Relaxed structures from a DFT study of Ca on Ga's site at the antiphase boundary on (110) in GaAs (F-43m); after sliding sideways from the ideal structure

They can include metastable forms, forms that only their symmetry keeps from distorting, and reference structures, such as a clean host or a free molecule. Many lattices were held, and may come from another functional. Learned potentials proposed many of the starting structures, and made any amorphous part.

A periodic cell with the fault and a point defect at one site (108 As, 1 Ca and 107 Ga atoms, charge -1), relaxed in r2SCAN:
216
Lattice="0 11.3437 0 -12.0318 0 0 0 0 36.1827" pbc="T T T"
As -8.027 4.415 0.947
As -4.016 4.415 0.947
As -0.006 4.414 0.941
As -8.026 10.087 0.946
As -4.018 10.087 0.947
As -0.006 10.088 0.947
Ga -10.032 2.998 0.958
Ga -6.022 2.999 0.96
Ga -2.012 2.997 0.959
Ga -10.032 8.671 0.959
Ga -6.022 8.668 0.961
Ga -2.012 8.671 0.959
Ga -8.025 0.163 2.942
Ga -4.016 0.163 2.942
Ga -0.005 0.164 2.944
Ga -8.027 5.833 2.945
Ga -4.014 5.833 2.945
Ga -0.005 5.836 2.931
As -10.03 1.58 2.968
As -6.021 1.582 2.97
As -2.011 1.58 2.968
As -6.021 7.25 2.97
As -10.031 7.253 2.968
As -2.01 7.253 2.968
As -8.025 4.434 4.945
As -4.013 4.434 4.946
As -0.003 4.431 4.922
As -8.022 10.105 4.939
As -4.016 10.104 4.939
As -0.003 10.106 4.942
Ga -10.029 3.021 4.969
Ga -6.019 3.023 4.972
Ga -2.009 3.021 4.969
Ga -10.029 8.697 4.967
Ga -6.019 8.691 4.97
Ga -2.009 8.697 4.967
As -10.027 1.497 6.929
As -6.017 1.505 6.932
As -2.008 1.497 6.929
As -10.029 7.181 6.927
As -6.017 7.174 6.933
As -2.005 7.181 6.927
Ga -8.02 0.044 7.038
Ga -4.014 0.044 7.038
Ga -0.001 0.043 7.044
Ga -8.027 5.723 7.043
Ga -4.007 5.723 7.043
Ga -0.001 5.72 7.01
Ga -8.031 4.221 8.931
Ga -3.999 4.221 8.931
Ga 0.001 4.211 8.879
Ga -8.017 9.891 8.931
Ga -4.014 9.891 8.931
Ga 0.001 9.892 8.94
As -10.028 2.759 9.028
As -6.015 2.782 9.024
As -2.002 2.759 9.028
As -10.024 8.436 9.033
As -6.015 8.427 9.039
As -2.006 8.436 9.033
Ga -10.022 1.249 11.016
Ga -2.004 1.248 11.016
Ga -6.013 1.271 10.995
As -12.029 5.491 10.954
As -8.025 5.485 11.031
As -4.001 5.485 11.031
Ga -10.026 6.907 11
Ga -6.013 6.881 10.996
Ga -2.001 6.907 11
As -12.029 11.182 11.028
As -8.003 11.195 11.01
As -4.023 11.195 11.01
As -10.028 2.671 13.021
As -6.011 2.676 13.017
As -1.995 2.671 13.021
Ga -12.027 4.121 12.97
Ga -8.023 4.087 13.049
Ga -4 4.087 13.049
As -6.012 8.303 12.988
As -9.99 8.397 12.957
As -2.033 8.396 12.957
Ga -12.028 9.771 13.032
Ga -7.974 9.763 12.99
Ga -4.05 9.762 12.989
As -12.025 5.688 14.788
Ga -9.974 1.194 15.021
Ga -6.011 1.243 15.033
Ga -2.047 1.191 15.017
As -8.033 5.502 15.046
As -3.987 5.502 15.046
Ga -6.01 6.894 15.03
Ga -10.006 6.982 14.962
Ga -2.012 6.981 14.961
As -7.983 11.126 15.007
As -4.039 11.124 15.006
As -12.026 11.169 15.035
As -9.865 2.501 17.042
As -2.166 2.492 17.042
As -6.012 2.672 17.042
Ga -8.017 4.041 17.042
Ga -4.008 4.04 17.041
Ca -0.005 4.154 17.041
As -10.022 8.33 17.042
As -6.01 8.318 17.042
As -1.997 8.33 17.042
Ga -8.014 9.74 17.042
Ga -4.005 9.739 17.042
Ga -12.026 9.753 17.042
Ga -6.01 1.242 19.049
As -8.033 5.501 19.039
As -3.986 5.5 19.038
As -12.026 11.168 19.05
Ga -9.974 1.193 19.063
Ga -2.047 1.19 19.066
Ga -6.009 6.892 19.054
Ga -10.006 6.98 19.122
Ga -2.012 6.979 19.122
As -7.982 11.124 19.077
As -4.039 11.123 19.078
As -12.024 5.686 19.295
Ga -8.022 4.085 21.035
Ga -3.999 4.085 21.035
As -10.027 2.669 21.062
As -6.011 2.674 21.067
As -1.994 2.669 21.063
Ga -12.026 4.118 21.113
As -6.011 8.301 21.096
As -9.989 8.395 21.126
As -2.033 8.395 21.126
Ga -12.027 9.768 21.052
Ga -7.973 9.762 21.094
Ga -4.05 9.761 21.095
Ga -10.022 1.247 23.067
Ga -2.003 1.246 23.067
Ga -6.012 1.268 23.088
As -12.028 5.489 23.129
As -8.025 5.483 23.053
As -4 5.483 23.052
Ga -10.025 6.904 23.083
Ga -6.013 6.879 23.088
Ga -2 6.904 23.083
As -12.028 11.18 23.056
As -8.003 11.193 23.074
As -4.022 11.193 23.075
As -6.014 8.424 25.046
As -10.028 2.757 25.055
As -6.014 2.779 25.059
As -2.001 2.757 25.055
As -10.023 8.433 25.05
As -2.006 8.433 25.05
Ga -12.03 9.889 25.144
Ga -12.03 4.21 25.204
Ga -8.03 4.218 25.153
Ga -3.999 4.218 25.153
Ga -8.016 9.888 25.153
Ga -4.013 9.888 25.153
Ga -8.019 0.042 27.044
Ga -4.014 0.042 27.044
Ga -0.001 0.041 27.039
Ga -8.026 5.72 27.04
Ga -4.007 5.721 27.04
Ga -0.001 5.718 27.074
As -10.026 1.495 27.154
As -6.017 1.503 27.152
As -2.008 1.495 27.154
As -10.028 7.178 27.157
As -6.017 7.172 27.152
As -2.005 7.178 27.157
Ga -10.029 3.018 29.114
Ga -6.019 3.021 29.113
Ga -2.009 3.018 29.115
As -8.025 4.432 29.139
As -4.013 4.432 29.139
Ga -10.03 8.695 29.117
Ga -6.019 8.69 29.114
Ga -2.009 8.695 29.117
As -8.022 10.103 29.144
As -4.016 10.103 29.144
As -0.003 10.104 29.142
As -0.003 4.428 29.161
Ga -8.025 0.162 31.141
Ga -4.017 0.162 31.141
Ga -0.005 0.164 31.139
As -10.03 1.579 31.115
As -6.021 1.581 31.115
As -2.011 1.579 31.116
Ga -8.027 5.832 31.139
Ga -4.015 5.832 31.139
As -6.021 7.249 31.114
As -10.031 7.251 31.115
As -2.01 7.251 31.116
Ga -0.005 5.834 31.151
Ga -10.032 2.997 33.124
Ga -6.022 2.998 33.125
Ga -2.012 2.997 33.125
As -8.027 4.415 33.137
As -4.017 4.415 33.137
As -0.006 4.413 33.142
Ga -10.032 8.67 33.124
Ga -6.022 8.667 33.124
Ga -2.012 8.67 33.124
As -8.026 10.086 33.137
As -4.018 10.086 33.137
As -0.006 10.087 33.136
Ga -8.026 0.161 35.133
Ga -4.018 0.161 35.133
Ga -0.006 0.161 35.132
As -10.032 1.578 35.133
As -6.022 1.58 35.134
As -2.012 1.578 35.133
Ga -8.028 5.833 35.133
Ga -4.016 5.833 35.133
Ga -0.006 5.835 35.133
As -10.033 7.252 35.133
As -6.022 7.25 35.134
As -2.012 7.253 35.133
